Relaxed structures from a DFT study of Mo at the (10-11)[1-210] symmetric tilt grain boundary in hcp Ru

They can include metastable forms and reference structures, such as a clean host or a free molecule. Learned potentials proposed many of the starting structures, and made any amorphous part.

A periodic cell (MoRu139), relaxed in r2SCAN with the first 20 atoms held:
140
Lattice="6.7603 -4.8633 0 6.7603 4.8633 0 0 0 28.8611" pbc="T T T"
Ru 6.084 -2.667 0
Ru 8.788 -2.667 0
Ru 2.028 -0.428 0
Ru 4.732 -0.428 0
Ru 7.436 -0.428 0
Ru 10.14 -0.428 0
Ru 12.844 -0.428 0
Ru 4.732 2.196 0
Ru 7.436 2.196 0
Ru 10.14 2.196 0
Ru 7.436 -4.095 1.885
Ru 3.38 0.768 1.885
Ru 6.084 0.768 1.885
Ru 8.788 0.768 1.885
Ru 11.492 0.768 1.885
Ru 7.436 -4.095 26.977
Ru 3.38 0.768 26.977
Ru 6.084 0.768 26.977
Ru 8.788 0.768 26.977
Ru 11.492 0.768 26.977
Ru 4.73 -1.518 2.276
Ru 7.435 -1.518 2.277
Ru 10.139 -1.518 2.276
Ru 6.083 3.345 2.276
Ru 8.786 3.345 2.276
Ru 6.083 -3.008 3.974
Ru 8.788 -3.008 3.973
Ru 4.731 1.855 3.973
Ru 7.435 1.855 3.973
Ru 10.139 1.855 3.973
Ru 0.674 -0.391 4.295
Ru 3.379 -0.392 4.295
Ru 6.083 -0.392 4.295
Ru 8.787 -0.392 4.295
Ru 11.491 -0.391 4.295
Ru 4.732 -1.88 6.013
Ru 7.434 -1.88 6.013
Ru 10.139 -1.879 6.014
Ru 6.083 2.983 6.013
Ru 8.787 2.984 6.014
Ru 6.082 -4.123 6.36
Ru 2.025 0.742 6.36
Ru 4.729 0.741 6.36
Ru 7.434 0.741 6.36
Ru 10.138 0.742 6.36
Ru 3.377 -0.752 8.065
Ru 6.082 -0.753 8.064
Ru 8.788 -0.752 8.064
Ru 11.491 -0.754 8.063
Ru 7.434 4.109 8.063
Ru 4.728 -2.996 8.41
Ru 7.434 -2.996 8.41
Ru 3.378 1.869 8.406
Ru 6.081 1.868 8.409
Ru 8.785 1.869 8.407
Ru 2.031 0.378 10.124
Ru 4.731 0.382 10.122
Ru 7.432 0.382 10.122
Ru 10.132 0.379 10.124
Ru 12.842 0.376 10.132
Ru 3.38 -1.87 10.451
Ru 6.081 -1.869 10.455
Ru 8.782 -1.871 10.451
Ru 4.727 2.995 10.453
Ru 7.434 2.995 10.453
Ru 4.732 -3.363 12.148
Ru 7.432 -3.363 12.148
Ru 3.376 1.509 12.155
Ru 6.082 1.494 12.151
Ru 8.788 1.509 12.155
Ru 2.025 -0.781 12.538
Ru 4.718 -0.777 12.531
Ru 7.442 -0.777 12.531
Ru 10.135 -0.781 12.539
Ru 6.08 4.085 12.543
Ru 3.37 -2.207 14.431
Mo 6.081 -2.214 14.43
Ru 8.791 -2.207 14.431
Ru 0.674 0.406 14.43
Ru 3.381 0.407 14.43
Ru 6.081 0.417 14.43
Ru 8.781 0.407 14.43
Ru 11.487 0.406 14.43
Ru 4.74 2.646 14.431
Ru 7.422 2.646 14.431
Ru 2.025 -0.781 16.323
Ru 4.718 -0.777 16.33
Ru 7.441 -0.777 16.33
Ru 10.135 -0.781 16.323
Ru 6.08 4.085 16.318
Ru 4.731 -3.362 16.713
Ru 7.431 -3.362 16.713
Ru 3.375 1.509 16.705
Ru 6.081 1.495 16.709
Ru 8.787 1.509 16.706
Ru 3.38 -1.871 18.41
Ru 6.081 -1.869 18.406
Ru 8.782 -1.871 18.41
Ru 4.727 2.995 18.408
Ru 7.434 2.996 18.408
Ru 2.03 0.378 18.737
Ru 4.73 0.381 18.738
Ru 7.432 0.381 18.739
Ru 10.131 0.378 18.737
Ru 12.841 0.375 18.728
Ru 4.728 -2.997 20.451
Ru 7.434 -2.997 20.451
Ru 3.377 1.868 20.454
Ru 6.081 1.867 20.452
Ru 8.784 1.867 20.454
Ru 3.377 -0.753 20.797
Ru 6.082 -0.754 20.797
Ru 8.787 -0.753 20.797
Ru 11.49 -0.755 20.798
Ru 7.434 4.108 20.798
Ru 6.082 -4.123 22.501
Ru 2.026 0.742 22.501
Ru 4.729 0.741 22.501
Ru 7.434 0.741 22.501
Ru 10.138 0.742 22.501
Ru 4.732 -1.879 22.848
Ru 7.434 -1.879 22.848
Ru 10.139 -1.879 22.848
Ru 6.083 2.984 22.849
Ru 8.787 2.985 22.848
Ru 0.675 -0.391 24.567
Ru 3.379 -0.391 24.567
Ru 6.083 -0.392 24.567
Ru 8.787 -0.391 24.567
Ru 11.491 -0.391 24.567
Ru 6.083 -3.008 24.888
Ru 8.787 -3.009 24.888
Ru 4.731 1.854 24.889
Ru 7.435 1.854 24.889
Ru 10.139 1.855 24.888
Ru 4.73 -1.519 26.585
Ru 7.435 -1.519 26.585
Ru 10.139 -1.519 26.585
Ru 6.082 3.344 26.586
Ru 8.786 3.344 26.586

A periodic cell (MoRu139), relaxed in r2SCAN with the first 20 atoms held:
140
Lattice="6.7603 -4.8633 0 6.7603 4.8633 0 0 0 28.8611" pbc="T T T"
Ru 6.084 -2.667 0
Ru 8.788 -2.667 0
Ru 2.028 -0.428 0
Ru 4.732 -0.428 0
Ru 7.436 -0.428 0
Ru 10.14 -0.428 0
Ru 12.844 -0.428 0
Ru 4.732 2.196 0
Ru 7.436 2.196 0
Ru 10.14 2.196 0
Ru 7.436 -4.095 1.885
Ru 3.38 0.768 1.885
Ru 6.084 0.768 1.885
Ru 8.788 0.768 1.885
Ru 11.492 0.768 1.885
Ru 7.436 -4.095 26.977
Ru 3.38 0.768 26.977
Ru 6.084 0.768 26.977
Ru 8.788 0.768 26.977
Ru 11.492 0.768 26.977
Ru 4.73 -1.518 2.277
Ru 7.435 -1.518 2.276
Ru 10.139 -1.518 2.277
Ru 6.082 3.345 2.277
Ru 8.787 3.345 2.277
Ru 6.085 -3.009 3.972
Ru 8.786 -3.009 3.972
Ru 4.731 1.855 3.974
Ru 7.435 1.855 3.974
Ru 10.14 1.855 3.974
Ru 0.675 -0.392 4.295
Ru 3.378 -0.39 4.295
Ru 6.082 -0.393 4.296
Ru 8.788 -0.392 4.296
Ru 11.492 -0.39 4.295
Ru 4.729 -1.879 6.016
Ru 7.435 -1.879 6.016
Ru 10.141 -1.879 6.016
Ru 6.083 2.982 6.012
Ru 8.786 2.982 6.012
Ru 6.081 -4.123 6.361
Ru 2.026 0.741 6.361
Ru 4.73 0.741 6.359
Ru 7.434 0.741 6.361
Ru 10.138 0.741 6.359
Ru 3.384 -0.755 8.062
Ru 6.086 -0.751 8.057
Ru 8.783 -0.752 8.056
Ru 11.485 -0.755 8.063
Ru 7.435 4.108 8.069
Ru 4.733 -2.996 8.408
Ru 7.433 -2.997 8.418
Ru 3.374 1.867 8.408
Ru 6.081 1.867 8.411
Ru 8.786 1.867 8.411
Ru 2.024 0.368 10.121
Ru 4.726 0.383 10.132
Ru 7.434 0.369 10.134
Ru 10.141 0.383 10.132
Ru 12.843 0.368 10.12
Ru 3.375 -1.87 10.456
Ru 6.073 -1.866 10.45
Ru 8.793 -1.866 10.45
Ru 4.731 2.993 10.455
Ru 7.433 2.996 10.454
Ru 6.088 1.499 12.148
Ru 8.78 1.499 12.148
Ru 4.723 -3.358 12.163
Mo 7.434 -3.348 12.178
Ru 3.385 1.505 12.163
Ru 2.039 -0.795 12.545
Ru 4.732 -0.782 12.544
Ru 7.433 -0.77 12.549
Ru 10.134 -0.781 12.545
Ru 6.066 4.068 12.545
Ru 3.385 -2.216 14.446
Ru 6.074 -2.208 14.447
Ru 8.793 -2.208 14.446
Ru 0.673 0.411 14.439
Ru 3.371 0.406 14.433
Ru 6.08 0.416 14.434
Ru 8.786 0.416 14.434
Ru 11.496 0.406 14.433
Ru 4.721 2.648 14.445
Ru 7.433 2.663 14.414
Ru 2.026 -0.782 16.332
Ru 4.726 -0.773 16.326
Ru 7.432 -0.776 16.32
Ru 10.138 -0.773 16.326
Ru 6.078 4.081 16.332
Ru 4.73 -3.357 16.708
Ru 7.434 -3.354 16.711
Ru 3.377 1.506 16.708
Ru 6.082 1.506 16.713
Ru 8.785 1.506 16.713
Ru 3.376 -1.865 18.409
Ru 6.081 -1.866 18.411
Ru 8.786 -1.866 18.411
Ru 4.73 2.998 18.409
Ru 7.433 2.995 18.412
Ru 2.024 0.38 18.734
Ru 4.73 0.381 18.734
Ru 7.433 0.379 18.734
Ru 10.137 0.381 18.734
Ru 12.842 0.379 18.734
Ru 4.729 -2.997 20.452
Ru 7.433 -2.995 20.452
Ru 3.376 1.867 20.452
Ru 6.081 1.867 20.453
Ru 8.785 1.867 20.453
Ru 3.378 -0.753 20.798
Ru 6.082 -0.753 20.798
Ru 8.787 -0.753 20.798
Ru 11.49 -0.753 20.798
Ru 7.434 4.111 20.799
Ru 6.082 -4.121 22.501
Ru 2.026 0.742 22.501
Ru 4.73 0.742 22.501
Ru 7.434 0.742 22.501
Ru 10.138 0.742 22.501
Ru 4.731 -1.878 22.848
Ru 7.435 -1.878 22.848
Ru 10.139 -1.878 22.848
Ru 6.083 2.985 22.848
Ru 8.787 2.985 22.848
Ru 0.675 -0.391 24.567
Ru 3.379 -0.391 24.567
Ru 6.083 -0.39 24.567
Ru 8.787 -0.39 24.567
Ru 11.491 -0.391 24.567
Ru 6.083 -3.008 24.888
Ru 8.787 -3.008 24.888
Ru 4.731 1.855 24.889
Ru 7.435 1.855 24.888
Ru 10.139 1.855 24.889
Ru 4.731 -1.519 26.585
Ru 7.435 -1.519 26.585
Ru 10.139 -1.519 26.586
Ru 6.083 3.344 26.585
Ru 8.787 3.345 26.585

A periodic cell (MoRu139), relaxed in r2SCAN with the first 20 atoms held:
140
Lattice="6.7603 -4.8633 0 6.7603 4.8633 0 0 0 28.8611" pbc="T T T"
Ru 6.084 -2.667 0
Ru 8.788 -2.667 0
Ru 2.028 -0.428 0
Ru 4.732 -0.428 0
Ru 7.436 -0.428 0
Ru 10.14 -0.428 0
Ru 12.844 -0.428 0
Ru 4.732 2.196 0
Ru 7.436 2.196 0
Ru 10.14 2.196 0
Ru 7.436 -4.095 1.885
Ru 3.38 0.768 1.885
Ru 6.084 0.768 1.885
Ru 8.788 0.768 1.885
Ru 11.492 0.768 1.885
Ru 7.436 -4.095 26.977
Ru 3.38 0.768 26.977
Ru 6.084 0.768 26.977
Ru 8.788 0.768 26.977
Ru 11.492 0.768 26.977
Ru 4.73 -1.518 2.276
Ru 7.434 -1.517 2.277
Ru 10.139 -1.518 2.276
Ru 6.082 3.346 2.276
Ru 8.786 3.345 2.276
Ru 6.083 -3.008 3.973
Ru 8.787 -3.008 3.973
Ru 4.731 1.855 3.974
Ru 7.435 1.854 3.974
Ru 10.139 1.856 3.974
Ru 0.675 -0.391 4.294
Ru 3.378 -0.391 4.295
Ru 6.084 -0.392 4.295
Ru 8.786 -0.392 4.295
Ru 11.491 -0.391 4.295
Ru 4.731 -1.88 6.013
Ru 7.435 -1.879 6.016
Ru 10.138 -1.88 6.013
Ru 6.082 2.984 6.012
Ru 8.787 2.984 6.013
Ru 6.081 -4.124 6.36
Ru 2.026 0.74 6.36
Ru 4.727 0.742 6.361
Ru 7.433 0.742 6.36
Ru 10.14 0.742 6.361
Ru 3.379 -0.756 8.063
Ru 6.082 -0.753 8.064
Ru 8.787 -0.753 8.064
Ru 11.491 -0.756 8.063
Ru 7.434 4.108 8.067
Ru 4.727 -2.999 8.405
Ru 7.433 -3.001 8.411
Ru 3.38 1.864 8.405
Ru 6.078 1.872 8.407
Ru 8.788 1.872 8.407
Ru 2.023 0.375 10.131
Ru 4.733 0.381 10.134
Ru 7.434 0.381 10.126
Ru 10.134 0.381 10.134
Ru 12.844 0.376 10.13
Ru 3.381 -1.866 10.447
Ru 6.072 -1.87 10.45
Ru 4.724 2.997 10.447
Ru 8.794 -1.87 10.45
Ru 7.433 2.985 10.46
Ru 4.731 -3.358 12.153
Ru 7.434 -3.365 12.156
Ru 3.376 1.506 12.154
Ru 6.071 1.51 12.158
Ru 8.796 1.509 12.158
Ru 2.016 -0.779 12.549
Ru 4.717 -0.784 12.537
Mo 7.432 -0.794 12.534
Ru 10.147 -0.785 12.537
Ru 6.088 4.084 12.549
Ru 3.376 -2.209 14.43
Ru 6.083 -2.217 14.448
Ru 8.783 -2.217 14.448
Ru 0.672 0.408 14.436
Ru 3.378 0.412 14.431
Ru 6.079 0.416 14.441
Ru 8.786 0.416 14.441
Ru 11.487 0.412 14.431
Ru 7.433 2.647 14.438
Ru 4.73 2.654 14.429
Ru 2.024 -0.78 16.323
Ru 4.726 -0.781 16.325
Ru 7.431 -0.783 16.316
Ru 10.136 -0.782 16.325
Ru 6.079 4.083 16.323
Ru 4.725 -3.361 16.714
Ru 7.433 -3.36 16.708
Ru 3.38 1.503 16.714
Ru 6.083 1.507 16.719
Ru 8.783 1.506 16.719
Ru 3.378 -1.869 18.412
Ru 6.08 -1.87 18.41
Ru 8.785 -1.87 18.41
Ru 4.727 2.995 18.412
Ru 7.433 2.993 18.409
Ru 2.025 0.375 18.734
Ru 4.728 0.377 18.732
Ru 7.433 0.375 18.733
Ru 10.138 0.377 18.732
Ru 12.841 0.375 18.734
Ru 4.729 -2.998 20.452
Ru 7.433 -3 20.452
Ru 3.376 1.865 20.452
Ru 6.08 1.864 20.452
Ru 8.785 1.864 20.452
Ru 3.378 -0.756 20.798
Ru 6.083 -0.756 20.799
Ru 8.785 -0.756 20.799
Ru 11.49 -0.756 20.798
Ru 7.434 4.107 20.797
Ru 6.082 -4.123 22.501
Ru 2.026 0.741 22.501
Ru 4.73 0.74 22.501
Ru 7.434 0.74 22.502
Ru 10.138 0.74 22.501
Ru 4.73 -1.88 22.848
Ru 7.435 -1.88 22.847
Ru 10.139 -1.88 22.848
Ru 6.083 2.983 22.848
Ru 8.787 2.983 22.848
Ru 0.675 -0.392 24.567
Ru 3.379 -0.392 24.567
Ru 6.083 -0.392 24.567
Ru 8.787 -0.392 24.567
Ru 11.491 -0.392 24.567
Ru 6.083 -3.01 24.889
Ru 8.787 -3.01 24.889
Ru 4.731 1.854 24.888
Ru 7.435 1.854 24.888
Ru 10.139 1.854 24.888
Ru 4.731 -1.519 26.586
Ru 7.435 -1.519 26.585
Ru 10.139 -1.519 26.585
Ru 6.083 3.344 26.585
Ru 8.787 3.344 26.585

A periodic cell (MoRu139), relaxed in r2SCAN with the first 20 atoms held:
140
Lattice="6.7603 -4.8633 0 6.7603 4.8633 0 0 0 28.8611" pbc="T T T"
Ru 6.084 -2.667 0
Ru 8.788 -2.667 0
Ru 2.028 -0.428 0
Ru 4.732 -0.428 0
Ru 7.436 -0.428 0
Ru 10.14 -0.428 0
Ru 12.844 -0.428 0
Ru 4.732 2.196 0
Ru 7.436 2.196 0
Ru 10.14 2.196 0
Ru 7.436 -4.095 1.885
Ru 3.38 0.768 1.885
Ru 6.084 0.768 1.885
Ru 8.788 0.768 1.885
Ru 11.492 0.768 1.885
Ru 7.436 -4.095 26.977
Ru 3.38 0.768 26.977
Ru 6.084 0.768 26.977
Ru 8.788 0.768 26.977
Ru 11.492 0.768 26.977
Ru 4.73 -1.518 2.276
Ru 7.434 -1.518 2.277
Ru 10.139 -1.518 2.276
Ru 6.082 3.345 2.276
Ru 8.786 3.345 2.276
Ru 6.083 -3.009 3.972
Ru 8.788 -3.009 3.972
Ru 4.731 1.855 3.973
Ru 7.435 1.856 3.973
Ru 10.139 1.855 3.974
Ru 0.675 -0.391 4.296
Ru 3.379 -0.391 4.295
Ru 6.083 -0.392 4.295
Ru 8.787 -0.392 4.295
Ru 11.491 -0.391 4.295
Ru 4.731 -1.88 6.015
Ru 7.435 -1.882 6.015
Ru 10.139 -1.88 6.015
Ru 6.083 2.984 6.013
Ru 8.786 2.984 6.013
Ru 6.083 -4.123 6.359
Ru 2.025 0.741 6.359
Ru 4.73 0.741 6.361
Ru 7.434 0.741 6.36
Ru 10.138 0.741 6.361
Ru 3.377 -0.753 8.062
Ru 6.082 -0.753 8.061
Ru 8.787 -0.753 8.061
Ru 11.492 -0.753 8.062
Ru 7.434 4.11 8.066
Ru 4.727 -2.995 8.41
Ru 7.433 -2.993 8.41
Ru 3.379 1.868 8.41
Ru 6.081 1.865 8.408
Ru 8.786 1.865 8.408
Ru 2.025 0.379 10.129
Ru 4.73 0.377 10.125
Ru 7.433 0.378 10.13
Ru 10.137 0.377 10.125
Ru 12.842 0.379 10.129
Ru 3.378 -1.874 10.449
Ru 6.077 -1.862 10.448
Ru 8.789 -1.861 10.448
Ru 4.728 2.989 10.45
Ru 7.433 2.993 10.458
Ru 4.731 -3.363 12.152
Ru 7.433 -3.363 12.151
Ru 3.376 1.5 12.152
Ru 6.082 1.501 12.154
Ru 8.786 1.502 12.154
Ru 2.042 -0.789 12.532
Ru 4.729 -0.783 12.536
Ru 7.432 -0.786 12.543
Ru 10.135 -0.783 12.536
Ru 6.062 4.074 12.533
Ru 3.37 -2.201 14.431
Ru 6.075 -2.208 14.431
Ru 8.791 -2.209 14.431
Mo 0.673 0.425 14.43
Ru 3.392 0.412 14.43
Ru 6.087 0.412 14.43
Ru 8.778 0.412 14.43
Ru 11.473 0.412 14.43
Ru 7.433 2.64 14.431
Ru 4.735 2.662 14.431
Ru 2.041 -0.789 16.329
Ru 4.729 -0.783 16.325
Ru 7.432 -0.786 16.318
Ru 10.134 -0.783 16.325
Ru 6.061 4.074 16.329
Ru 4.73 -3.363 16.709
Ru 7.432 -3.362 16.709
Ru 3.375 1.5 16.709
Ru 6.081 1.502 16.707
Ru 8.785 1.502 16.706
Ru 3.378 -1.874 18.412
Ru 6.077 -1.862 18.413
Ru 8.788 -1.861 18.413
Ru 4.728 2.99 18.412
Ru 7.433 2.993 18.403
Ru 2.024 0.379 18.732
Ru 4.73 0.377 18.735
Ru 7.433 0.377 18.73
Ru 10.136 0.377 18.735
Ru 12.841 0.379 18.732
Ru 4.727 -2.996 20.45
Ru 7.433 -2.995 20.451
Ru 3.379 1.867 20.451
Ru 6.08 1.864 20.453
Ru 8.785 1.864 20.453
Ru 3.376 -0.754 20.799
Ru 6.082 -0.754 20.8
Ru 8.786 -0.754 20.8
Ru 11.491 -0.754 20.799
Ru 7.434 4.109 20.795
Ru 6.083 -4.122 22.502
Ru 2.025 0.741 22.502
Ru 4.73 0.741 22.5
Ru 7.434 0.742 22.502
Ru 10.138 0.741 22.5
Ru 4.731 -1.879 22.846
Ru 7.435 -1.881 22.847
Ru 10.139 -1.879 22.846
Ru 6.083 2.985 22.848
Ru 8.787 2.984 22.848
Ru 0.675 -0.39 24.566
Ru 3.379 -0.391 24.567
Ru 6.083 -0.392 24.567
Ru 8.787 -0.392 24.567
Ru 11.491 -0.391 24.567
Ru 6.082 -3.009 24.889
Ru 8.788 -3.009 24.889
Ru 4.731 1.854 24.888
Ru 7.435 1.855 24.889
Ru 10.139 1.855 24.888
Ru 4.73 -1.519 26.585
Ru 7.435 -1.519 26.585
Ru 10.139 -1.519 26.585
Ru 6.083 3.344 26.586
Ru 8.787 3.344 26.586

A slab (MoRu139), relaxed in r2SCAN with the first 20 atoms held:
140
Lattice="6.7603 -4.8633 0 6.7603 4.8633 0 0 0 39.89" pbc="T T F"
Ru 7.432 -4.081 17.035
Ru 3.376 0.782 17.035
Ru 6.08 0.782 17.035
Ru 8.784 0.782 17.035
Ru 11.488 0.782 17.035
Ru 6.08 -2.662 18.92
Ru 8.784 -2.662 18.92
Ru 2.024 -0.418 18.92
Ru 4.728 -0.418 18.92
Ru 7.432 -0.418 18.92
Ru 10.136 -0.418 18.92
Ru 12.84 -0.418 18.92
Ru 4.728 2.201 18.92
Ru 7.432 2.201 18.92
Ru 10.136 2.201 18.92
Ru 7.432 -4.086 20.806
Ru 3.376 0.777 20.806
Ru 6.08 0.777 20.806
Ru 8.784 0.777 20.806
Ru 11.488 0.777 20.806
Ru 2.02 -0.721 6.499
Ru 4.724 -0.721 6.499
Ru 7.428 -0.721 6.499
Ru 10.133 -0.721 6.499
Ru 6.076 4.142 6.499
Ru 4.723 -3.378 6.779
Ru 7.427 -3.378 6.779
Ru 3.371 1.485 6.779
Ru 6.075 1.485 6.779
Ru 8.779 1.485 6.779
Ru 3.371 -1.843 8.436
Ru 6.075 -1.843 8.436
Ru 8.78 -1.843 8.436
Ru 4.723 3.02 8.436
Ru 7.427 3.02 8.436
Ru 2.019 0.394 8.761
Ru 4.723 0.394 8.761
Ru 7.427 0.394 8.761
Ru 10.131 0.394 8.761
Ru 12.835 0.394 8.761
Ru 4.724 -2.987 10.512
Ru 7.428 -2.987 10.512
Ru 3.372 1.876 10.512
Ru 6.076 1.876 10.512
Ru 8.78 1.876 10.512
Ru 3.373 -0.743 10.851
Ru 6.077 -0.743 10.851
Ru 8.781 -0.743 10.851
Ru 11.485 -0.743 10.851
Ru 7.429 4.12 10.851
Ru 6.077 -4.11 12.551
Ru 2.021 0.753 12.551
Ru 4.725 0.753 12.551
Ru 7.429 0.753 12.551
Ru 10.134 0.753 12.551
Ru 4.725 -1.866 12.902
Ru 7.43 -1.866 12.902
Ru 10.134 -1.866 12.902
Ru 6.077 2.997 12.902
Ru 8.782 2.997 12.902
Ru 0.67 -0.381 14.624
Ru 3.374 -0.381 14.624
Ru 6.078 -0.381 14.624
Ru 8.782 -0.381 14.625
Ru 11.486 -0.381 14.625
Ru 6.079 -2.998 14.94
Ru 8.783 -2.998 14.94
Ru 4.727 1.866 14.941
Ru 7.431 1.866 14.941
Ru 10.135 1.866 14.941
Ru 4.727 -1.508 16.641
Ru 7.431 -1.508 16.641
Ru 10.135 -1.508 16.641
Ru 6.078 3.356 16.641
Ru 8.783 3.356 16.641
Ru 4.727 -1.51 21.199
Ru 7.431 -1.51 21.199
Ru 10.135 -1.51 21.199
Ru 6.079 3.354 21.199
Ru 8.783 3.354 21.199
Ru 6.081 -3.002 22.897
Ru 8.783 -3.002 22.897
Ru 4.728 1.862 22.899
Ru 7.432 1.862 22.898
Ru 10.136 1.862 22.899
Ru 0.671 -0.385 23.22
Ru 3.375 -0.383 23.22
Ru 6.079 -0.385 23.22
Ru 8.784 -0.385 23.22
Ru 11.488 -0.383 23.22
Ru 4.726 -1.872 24.943
Ru 7.431 -1.872 24.944
Ru 10.137 -1.872 24.943
Ru 6.079 2.99 24.941
Ru 8.784 2.99 24.941
Ru 6.078 -4.115 25.286
Ru 2.023 0.748 25.286
Ru 4.727 0.748 25.284
Ru 7.431 0.748 25.287
Ru 10.135 0.748 25.284
Ru 3.379 -0.746 26.993
Ru 6.082 -0.742 26.988
Ru 8.781 -0.742 26.987
Ru 11.483 -0.746 26.993
Ru 7.431 4.114 26.999
Ru 4.73 -2.993 27.338
Ru 7.431 -2.992 27.345
Ru 3.372 1.87 27.338
Ru 6.079 1.871 27.341
Ru 8.783 1.871 27.341
Ru 2.023 0.37 29.037
Ru 4.726 0.379 29.048
Ru 7.431 0.364 29.05
Ru 10.137 0.379 29.048
Ru 12.84 0.37 29.037
Ru 3.374 -1.871 29.389
Ru 6.07 -1.863 29.384
Ru 8.791 -1.862 29.384
Ru 4.727 2.991 29.389
Ru 7.431 2.996 29.383
Ru 6.088 1.507 31.135
Ru 8.772 1.507 31.135
Ru 4.718 -3.356 31.152
Mo 7.43 -3.361 31.171
Ru 3.382 1.507 31.152
Ru 2.03 -0.728 31.455
Ru 4.733 -0.739 31.466
Ru 7.431 -0.721 31.47
Ru 10.129 -0.739 31.466
Ru 6.071 4.135 31.454
Ru 3.373 -2.273 33.128
Ru 6.059 -2.262 33.146
Ru 8.803 -2.262 33.146
Ru 4.728 2.59 33.128
Ru 7.431 2.618 33.111
Ru 0.672 0.386 33.423
Ru 3.376 0.386 33.403
Ru 6.089 0.398 33.401
Ru 8.775 0.398 33.401
Ru 11.488 0.386 33.403

A slab (MoRu139), relaxed in r2SCAN with the first 20 atoms held:
140
Lattice="6.7603 -4.8633 0 6.7603 4.8633 0 0 0 39.89" pbc="T T F"
Ru 7.432 -4.081 17.035
Ru 3.376 0.782 17.035
Ru 6.08 0.782 17.035
Ru 8.784 0.782 17.035
Ru 11.488 0.782 17.035
Ru 6.08 -2.662 18.92
Ru 8.784 -2.662 18.92
Ru 2.024 -0.418 18.92
Ru 4.728 -0.418 18.92
Ru 7.432 -0.418 18.92
Ru 10.136 -0.418 18.92
Ru 12.84 -0.418 18.92
Ru 4.728 2.201 18.92
Ru 7.432 2.201 18.92
Ru 10.136 2.201 18.92
Ru 7.432 -4.086 20.806
Ru 3.376 0.777 20.806
Ru 6.08 0.777 20.806
Ru 8.784 0.777 20.806
Ru 11.488 0.777 20.806
Ru 2.02 -0.721 6.501
Ru 4.724 -0.721 6.501
Ru 7.428 -0.721 6.501
Ru 10.132 -0.721 6.501
Ru 6.076 4.143 6.501
Ru 4.723 -3.378 6.781
Ru 7.427 -3.378 6.781
Ru 3.371 1.485 6.781
Ru 6.075 1.485 6.781
Ru 8.779 1.485 6.781
Ru 3.371 -1.843 8.438
Ru 6.075 -1.843 8.438
Ru 8.779 -1.843 8.438
Ru 4.723 3.02 8.438
Ru 7.427 3.02 8.438
Ru 2.018 0.394 8.763
Ru 4.722 0.394 8.763
Ru 7.426 0.394 8.763
Ru 10.131 0.394 8.763
Ru 12.835 0.394 8.763
Ru 4.724 -2.987 10.514
Ru 7.428 -2.987 10.514
Ru 3.372 1.876 10.514
Ru 6.076 1.876 10.514
Ru 8.78 1.876 10.514
Ru 3.373 -0.743 10.853
Ru 6.077 -0.743 10.853
Ru 8.781 -0.743 10.853
Ru 11.485 -0.743 10.853
Ru 7.429 4.12 10.853
Ru 6.077 -4.11 12.551
Ru 2.021 0.753 12.551
Ru 4.725 0.753 12.552
Ru 7.429 0.753 12.552
Ru 10.133 0.753 12.552
Ru 4.725 -1.866 12.902
Ru 7.429 -1.866 12.902
Ru 10.133 -1.866 12.902
Ru 6.077 2.997 12.902
Ru 8.781 2.997 12.902
Ru 0.67 -0.381 14.625
Ru 3.374 -0.381 14.625
Ru 6.078 -0.381 14.625
Ru 8.782 -0.381 14.625
Ru 11.486 -0.381 14.625
Ru 6.078 -2.997 14.941
Ru 8.783 -2.997 14.941
Ru 4.726 1.866 14.941
Ru 7.431 1.866 14.941
Ru 10.135 1.866 14.941
Ru 4.726 -1.508 16.642
Ru 7.431 -1.508 16.642
Ru 10.135 -1.508 16.642
Ru 6.078 3.356 16.642
Ru 8.783 3.356 16.642
Ru 4.727 -1.509 21.198
Ru 7.431 -1.509 21.199
Ru 10.136 -1.509 21.198
Ru 6.079 3.354 21.198
Ru 8.783 3.354 21.198
Ru 6.08 -3 22.897
Ru 8.784 -3 22.897
Ru 4.728 1.863 22.898
Ru 7.432 1.862 22.898
Ru 10.136 1.863 22.898
Ru 0.671 -0.383 23.218
Ru 3.375 -0.383 23.219
Ru 6.08 -0.384 23.219
Ru 8.783 -0.384 23.219
Ru 11.488 -0.383 23.219
Ru 4.728 -1.871 24.94
Ru 7.431 -1.871 24.944
Ru 10.135 -1.871 24.94
Ru 6.079 2.993 24.939
Ru 8.783 2.993 24.939
Ru 6.078 -4.116 25.284
Ru 2.023 0.747 25.283
Ru 4.725 0.751 25.286
Ru 7.431 0.751 25.285
Ru 10.137 0.75 25.286
Ru 3.375 -0.745 26.992
Ru 6.08 -0.742 26.994
Ru 8.782 -0.742 26.994
Ru 11.488 -0.745 26.992
Ru 7.431 4.118 26.997
Ru 4.725 -2.993 27.335
Ru 7.431 -2.994 27.342
Ru 3.376 1.87 27.335
Ru 6.076 1.878 27.336
Ru 8.786 1.878 27.336
Ru 2.022 0.377 29.046
Ru 4.731 0.377 29.044
Ru 7.431 0.374 29.047
Ru 10.13 0.377 29.045
Ru 12.84 0.377 29.046
Ru 3.376 -1.864 29.379
Ru 6.068 -1.87 29.381
Ru 8.792 -1.869 29.381
Ru 4.724 2.999 29.379
Ru 7.43 2.991 29.389
Ru 7.43 -3.36 31.14
Ru 4.728 -3.343 31.137
Ru 3.371 1.52 31.137
Ru 6.073 1.521 31.139
Ru 8.786 1.521 31.139
Ru 2.012 -0.719 31.461
Ru 4.714 -0.722 31.453
Mo 7.43 -0.729 31.477
Ru 10.146 -0.723 31.452
Ru 6.087 4.145 31.461
Ru 6.07 -2.258 33.131
Ru 8.789 -2.257 33.131
Ru 3.374 -2.24 33.114
Ru 4.727 2.623 33.114
Ru 7.431 2.587 33.121
Ru 0.671 0.398 33.399
Ru 3.374 0.395 33.397
Ru 6.082 0.4 33.417
Ru 8.782 0.399 33.417
Ru 11.487 0.395 33.396
